Relaxed structures: Cmcm Ta3N5(110) on Pna21 CdP2(100)

1 cell of Ta3N5(110) on 2 of CdP2(100), with [1-10] along [010]; the film is strained by +0.7% and −1.3% in the plane and +0.6% along its normal. The learned potential PET-MAD placed the film on the substrate, for up to three pairs of terminations. DFT then relaxed up to 6 Å on each side of the interface, with the rest of the substrate held and the rest of the film rigid, and the same atoms of each slab alone.

The interface (16 Cd, 70 N, 32 P and 42 Ta atoms), relaxed in r2SCAN+rVV10:
160
Lattice="0 5.4024 0 -10.3401 0 0 0 0 57.6" pbc="T T F"
P -5.818 2.498 7.093
P -0.648 2.498 7.093
Cd -7.545 0.645 7.378
Cd -2.375 0.645 7.378
P -6.929 3.843 8.385
P -1.759 3.843 8.385
P -9.63 1.497 8.537
P -4.46 1.497 8.537
P -8.552 3.017 9.644
P -3.382 3.017 9.644
Cd -10.326 4.845 9.984
Cd -5.156 4.845 9.984
Cd -7.752 2.16 11.877
Cd -2.582 2.16 11.877
P -5.965 0.318 12.212
P -0.795 0.318 12.212
P -6.983 4.176 13.336
P -1.813 4.176 13.336
P -9.568 1.226 13.46
P -4.398 1.226 13.46
P -8.55 5.085 14.584
P -3.38 5.085 14.584
Cd -10.337 3.242 14.919
Cd -5.167 3.242 14.919
Cd -7.752 0.541 16.837
Cd -2.582 0.541 16.837
P -5.965 2.384 17.172
P -0.795 2.384 17.172
P -6.983 3.927 18.295
P -1.813 3.927 18.295
P -9.568 1.475 18.42
P -4.398 1.475 18.42
P -8.55 3.019 19.543
P -3.38 3.019 19.543
Cd -10.337 4.861 19.878
Cd -5.167 4.861 19.878
Cd -7.733 2.218 21.845
Cd -2.572 2.164 21.764
P -0.817 0.303 22.07
P -6.009 0.291 22.168
P -1.84 4.204 23.239
P -9.589 1.195 23.31
P -4.402 1.262 23.315
P -7.017 4.214 23.418
P -3.235 5.282 24.523
P -8.729 5.088 24.567
Cd -4.951 3.383 24.679
Cd -0.122 3.079 24.822
N -7.403 2.272 26.492
N -3.95 2.33 26.494
N -0.506 1.638 26.679
Ta -8.773 0.759 27.077
Ta -2.462 0.79 27.061
Ta -5.666 1.401 27.087
N -6.999 5.25 27.453
N -4.311 5.312 27.529
N -1.85 4.388 27.609
N -9.473 4.373 27.683
Ta -7.676 3.553 28.059
Ta -3.665 3.606 28.073
Ta -0.488 2.955 28.223
N -5.668 2.557 28.57
N -9.027 1.866 28.702
N -2.316 1.887 28.689
N -7.503 3.697 30.106
N -3.829 3.698 30.114
N -0.5 3.014 30.345
Ta -5.667 2.632 30.578
Ta -8.889 2.059 30.73
Ta -2.441 2.06 30.727
N -7.029 1.23 31.077
N -4.305 1.231 31.078
N -9.482 0.338 31.406
N -1.855 0.334 31.401
Ta -7.629 4.918 31.722
Ta -3.71 4.922 31.728
Ta -0.496 4.316 31.95
N -5.67 3.946 32.091
N -2.309 3.258 32.35
N -9.017 3.267 32.35
N -7.484 5.061 33.746
N -3.856 5.061 33.75
N -0.499 4.375 34.008
Ta -5.675 4.006 34.15
Ta -8.878 3.405 34.376
Ta -2.461 3.399 34.371
N -7.019 2.582 34.698
N -4.308 2.573 34.679
N -9.484 1.693 35.046
N -1.856 1.695 35.061
Ta -7.629 0.868 35.368
Ta -3.71 0.872 35.374
Ta -0.496 0.267 35.596
N -5.67 5.298 35.737
N -9.017 4.62 35.996
N -2.309 4.61 35.996
N -7.484 1.011 37.392
N -3.856 1.012 37.396
N -0.499 0.326 37.654
Ta -5.675 5.359 37.796
Ta -8.878 4.757 38.022
Ta -2.461 4.752 38.017
N -7.019 3.934 38.344
N -4.308 3.926 38.325
N -9.484 3.046 38.692
N -1.856 3.048 38.707
Ta -7.629 2.221 39.014
Ta -3.71 2.225 39.02
Ta -0.496 1.62 39.242
N -5.67 1.249 39.383
N -9.017 0.57 39.642
N -2.309 0.561 39.642
N -7.484 2.364 41.038
N -3.856 2.365 41.042
N -0.499 1.678 41.3
Ta -5.675 1.309 41.442
Ta -8.878 0.708 41.668
Ta -2.461 0.702 41.663
N -7.019 5.287 41.99
N -4.308 5.279 41.971
N -9.484 4.398 42.338
N -1.856 4.401 42.353
Ta -7.629 3.574 42.66
Ta -3.71 3.578 42.666
Ta -0.496 2.972 42.888
N -5.67 2.601 43.029
N -9.017 1.923 43.288
N -2.309 1.913 43.288
N -7.484 3.717 44.684
N -3.856 3.717 44.688
N -0.499 3.031 44.946
Ta -5.675 2.662 45.088
Ta -8.878 2.061 45.314
Ta -2.461 2.055 45.309
N -7.019 1.238 45.636
N -4.308 1.229 45.617
N -9.484 0.339 45.914
N -1.849 0.337 45.919
Ta -7.639 4.92 46.274
Ta -3.694 4.917 46.273
Ta -0.498 4.314 46.496
N -5.673 3.942 46.694
N -9.021 3.282 46.949
N -2.313 3.279 46.947
N -7.496 5.193 48.266
N -3.844 5.188 48.266
N -0.5 4.499 48.526
Ta -5.67 4.001 48.793
Ta -8.878 3.429 49.063
Ta -2.459 3.427 49.06
N -7.036 2.678 49.359
N -4.3 2.673 49.35
N -9.53 1.802 49.713
N -1.809 1.803 49.722
Ta -7.609 0.756 49.849
Ta -3.731 0.754 49.848
Ta -0.501 0.251 50.028
N -5.669 0.125 50.253
N -9.025 4.824 50.558
N -2.315 4.819 50.556

The strained slab of Cmcm Ta3N5(110) alone (70 N and 42 Ta atoms), relaxed in r2SCAN+rVV10:
112
Lattice="0 5.4024 0 -10.3401 0 0 0 0 38.4" pbc="T T F"
N -7.461 2.196 7.149
N -3.839 2.197 7.15
N -0.48 1.513 7.491
Ta -5.649 1.373 7.678
Ta -8.872 0.844 7.865
Ta -2.427 0.844 7.866
N -6.967 5.225 8.045
N -4.332 5.225 8.048
N -9.45 4.331 8.356
N -1.85 4.331 8.357
Ta -7.626 3.585 8.67
Ta -3.674 3.585 8.673
Ta -0.48 2.998 8.93
N -5.65 2.499 9.195
N -8.972 1.819 9.447
N -2.326 1.819 9.447
N -7.47 3.723 10.76
N -3.831 3.721 10.763
N -0.479 3.043 11.018
Ta -5.651 2.676 11.213
Ta -8.841 2.072 11.45
Ta -2.459 2.071 11.45
N -7.003 1.254 11.778
N -4.3 1.254 11.779
N -9.464 0.355 12.104
N -1.841 0.352 12.106
Ta -7.612 4.935 12.402
Ta -3.693 4.939 12.407
Ta -0.48 4.334 12.63
N -5.653 3.963 12.771
N -9 3.284 13.03
N -2.293 3.275 13.03
N -7.467 5.078 14.426
N -3.839 5.079 14.43
N -0.482 4.393 14.688
Ta -5.658 4.023 14.83
Ta -8.861 3.422 15.056
Ta -2.445 3.416 15.051
N -7.002 2.599 15.377
N -4.291 2.591 15.359
N -9.467 1.71 15.726
N -1.839 1.713 15.741
Ta -7.612 0.885 16.048
Ta -3.693 0.89 16.053
Ta -0.48 0.284 16.276
N -5.653 5.316 16.417
N -9 4.637 16.676
N -2.293 4.628 16.675
N -7.467 1.029 18.072
N -3.839 1.029 18.076
N -0.482 0.343 18.334
Ta -5.658 5.376 18.476
Ta -8.861 4.775 18.702
Ta -2.445 4.769 18.697
N -4.291 3.943 19.005
N -7.002 3.952 19.023
N -9.467 3.063 19.372
N -1.839 3.065 19.387
Ta -7.612 2.238 19.694
Ta -3.693 2.243 19.699
Ta -0.48 1.637 19.922
N -5.653 1.266 20.063
N -9 0.588 20.322
N -2.293 0.578 20.322
N -7.467 2.381 21.718
N -3.839 2.382 21.722
N -0.482 1.696 21.98
Ta -5.658 1.326 22.122
Ta -8.861 0.725 22.348
Ta -2.445 0.719 22.343
N -7.002 5.305 22.669
N -4.291 5.296 22.651
N -9.467 4.416 23.018
N -1.839 4.418 23.033
Ta -7.612 3.591 23.34
Ta -3.693 3.595 23.345
Ta -0.48 2.99 23.568
N -5.653 2.619 23.709
N -9 1.94 23.968
N -2.293 1.931 23.968
N -7.467 3.734 25.364
N -3.839 3.735 25.368
N -0.482 3.048 25.625
Ta -5.658 2.679 25.768
Ta -8.861 2.078 25.994
Ta -2.445 2.072 25.989
N -4.291 1.246 26.297
N -7.002 1.255 26.315
N -9.467 0.356 26.594
N -1.832 0.354 26.599
Ta -7.622 4.937 26.953
Ta -3.677 4.934 26.953
Ta -0.481 4.332 27.176
N -5.656 3.959 27.374
N -9.005 3.3 27.629
N -2.296 3.297 27.627
N -7.479 5.21 28.946
N -3.827 5.206 28.946
N -0.483 4.516 29.206
Ta -5.653 4.019 29.472
Ta -8.861 3.447 29.743
Ta -2.443 3.444 29.74
N -7.019 2.696 30.039
N -4.283 2.691 30.03
N -9.513 1.819 30.393
N -1.792 1.82 30.401
Ta -7.592 0.773 30.529
Ta -3.714 0.771 30.528
Ta -0.485 0.268 30.708
N -5.652 0.142 30.933
N -9.008 4.841 31.237
N -2.298 4.836 31.235
